Relaxed structures: Fm-3m SrF2(110) on R-3 CaSnO3(10-14)

2 cells of SrF2(110) on 1 of CaSnO3(10-14), with [001] along [1-210]; the film is strained by −0.3% and −4.7% in the plane and +2.2% along its normal. The learned potential PET-MAD placed the film on the substrate, for up to three pairs of terminations. DFT then relaxed up to 6 Å on each side of the interface, with the rest of the substrate held and the rest of the film rigid, and the same atoms of each slab alone.

The interface (14 Ca, 36 F, 42 O, 14 Sn and 18 Sr atoms), relaxed in r2SCAN+rVV10:
124
Lattice="5.5036 0 0 0 8.1387 0 0 0 51.84" pbc="T T F"
O 3.832 0.21 6.751
O 5.064 5.6 7.375
O 0.91 1.284 7.461
Sn 5.427 7.565 7.72
Ca 5.488 3.33 7.831
Ca 2.918 5.326 8.135
Sn 2.73 0.902 8.273
O 3.362 2.914 8.473
O 1.753 7.175 8.603
O 4.33 8.088 9.369
O 1.128 4.163 9.601
O 2.09 1.298 10.276
O 3.705 5.09 10.327
Sn 2.743 3.206 10.542
Ca 2.737 7.132 10.809
Ca 0.01 0.783 11.075
Sn 0.004 4.688 11.252
O 4.544 2.817 11.461
O 0.659 6.604 11.566
O 1.628 3.708 12.212
O 3.876 7.909 12.593
O 0.962 0.671 13.314
O 4.838 5.008 13.253
Sn 0 6.93 13.544
Ca 0 2.704 13.74
Ca 2.752 4.496 14.043
Sn 2.752 0.269 14.239
O 3.418 2.191 14.53
O 1.79 6.528 14.469
O 4.379 7.429 15.19
O 1.124 3.492 15.571
O 2.086 0.591 16.23
O 3.713 4.393 16.292
Sn 2.752 2.513 16.521
Ca 2.752 6.425 16.718
Ca 0 0.079 17.021
Sn 0 3.991 17.217
O 4.542 2.111 17.447
O 0.666 5.913 17.508
O 1.628 3.012 18.168
O 3.876 7.213 18.549
O 4.838 4.312 19.208
O 0.962 8.114 19.27
Sn 0 6.234 19.499
Ca 0 2.008 19.695
Ca 2.752 3.8 19.998
Sn 2.752 7.713 20.195
O 1.79 5.833 20.424
O 3.418 1.496 20.486
O 4.379 6.734 21.145
O 1.124 2.796 21.526
O 3.726 3.694 22.226
O 2.09 8.041 22.186
Sn 2.753 1.827 22.481
Ca 2.76 5.706 22.675
Ca 0.006 7.499 22.931
Sn 0.004 3.307 23.162
O 4.58 1.409 23.325
O 0.662 5.222 23.424
O 1.661 2.361 24.14
O 3.879 6.47 24.47
O 4.793 3.609 25.176
O 0.993 7.416 25.265
Sn 0.009 5.552 25.389
Ca 5.476 1.311 25.461
Ca 2.747 2.911 26.213
Sn 2.785 6.938 26.178
O 3.569 0.636 26.392
O 1.728 5.068 26.394
O 4.438 6.05 27.083
F 0.856 2.147 27.425
F 2.034 7.245 28.144
F 3.667 2.748 28.324
Sr 5.169 0.107 28.445
Sr 5.42 4.371 28.51
F 5.481 6.385 29.82
F 1.087 0.606 30.414
F 3.858 0.348 30.46
F 1.239 4.243 30.473
F 3.909 4.418 30.504
Sr 2.457 6.47 30.494
Sr 2.647 2.377 30.563
Sr 5.317 0.355 32.539
Sr 5.314 4.474 32.542
F 1.214 2.411 32.591
F 3.968 2.401 32.574
F 1.207 6.488 32.566
F 3.889 6.489 32.555
F 1.181 0.379 34.638
F 3.958 0.38 34.638
Sr 2.569 2.414 34.638
F 1.181 4.448 34.638
F 3.958 4.45 34.638
Sr 2.569 6.484 34.638
Sr 5.321 0.379 36.724
F 1.206 2.415 36.724
F 3.932 2.413 36.724
Sr 5.321 4.449 36.724
F 1.206 6.484 36.724
F 3.932 6.483 36.724
F 1.181 0.379 38.81
F 3.958 0.38 38.81
Sr 2.569 2.414 38.81
F 1.181 4.448 38.81
F 3.958 4.45 38.81
Sr 2.569 6.484 38.81
Sr 5.322 0.379 40.879
F 1.213 2.413 40.906
F 3.93 2.413 40.906
Sr 5.322 4.449 40.879
F 1.213 6.482 40.906
F 3.93 6.482 40.906
F 1.18 0.376 42.964
F 3.959 0.377 42.964
Sr 2.569 2.411 43.031
F 1.18 4.446 42.964
F 3.959 4.446 42.964
Sr 2.569 6.481 43.031
Sr 5.321 0.375 44.935
Sr 5.321 4.444 44.935
F 1.152 2.41 45.055
F 3.992 2.409 45.054
F 1.152 6.479 45.055
F 3.992 6.479 45.054

The strained slab of Fm-3m SrF2(110) alone (36 F and 18 Sr atoms), relaxed in r2SCAN+rVV10:
54
Lattice="5.5036 0 0 0 8.1387 0 0 0 30.24" pbc="T T F"
F 1.146 2.427 6.791
F 3.986 2.426 6.793
F 1.147 6.496 6.788
F 3.985 6.495 6.792
Sr 5.317 0.391 6.91
Sr 5.316 4.461 6.912
Sr 2.564 2.428 8.812
Sr 2.564 6.497 8.811
F 1.176 0.393 8.88
F 3.954 0.394 8.88
F 1.177 4.463 8.881
F 3.953 4.463 8.882
F 1.204 2.43 10.941
F 3.924 2.43 10.94
F 1.204 6.499 10.941
F 3.924 6.499 10.941
Sr 5.316 0.396 10.967
Sr 5.316 4.465 10.967
F 1.175 0.395 13.035
F 3.952 0.397 13.035
Sr 2.564 2.431 13.035
F 1.175 4.465 13.035
F 3.952 4.466 13.035
Sr 2.564 6.5 13.035
Sr 5.316 0.396 15.121
F 1.2 2.432 15.121
F 3.927 2.43 15.121
Sr 5.316 4.465 15.121
F 1.2 6.501 15.121
F 3.927 6.499 15.121
F 1.175 0.395 17.207
F 3.952 0.397 17.207
Sr 2.564 2.431 17.207
F 1.175 4.465 17.207
F 3.952 4.466 17.207
Sr 2.564 6.5 17.207
Sr 5.316 0.396 19.276
F 1.207 2.43 19.303
F 3.925 2.429 19.303
Sr 5.316 4.465 19.276
F 1.207 6.499 19.303
F 3.925 6.499 19.303
F 1.174 0.393 21.361
F 3.953 0.394 21.361
Sr 2.564 2.428 21.428
F 1.174 4.462 21.361
F 3.953 4.463 21.361
Sr 2.564 6.497 21.428
Sr 5.316 0.391 23.332
Sr 5.316 4.461 23.332
F 1.146 2.427 23.452
F 3.986 2.426 23.451
F 1.146 6.496 23.452
F 3.986 6.495 23.451
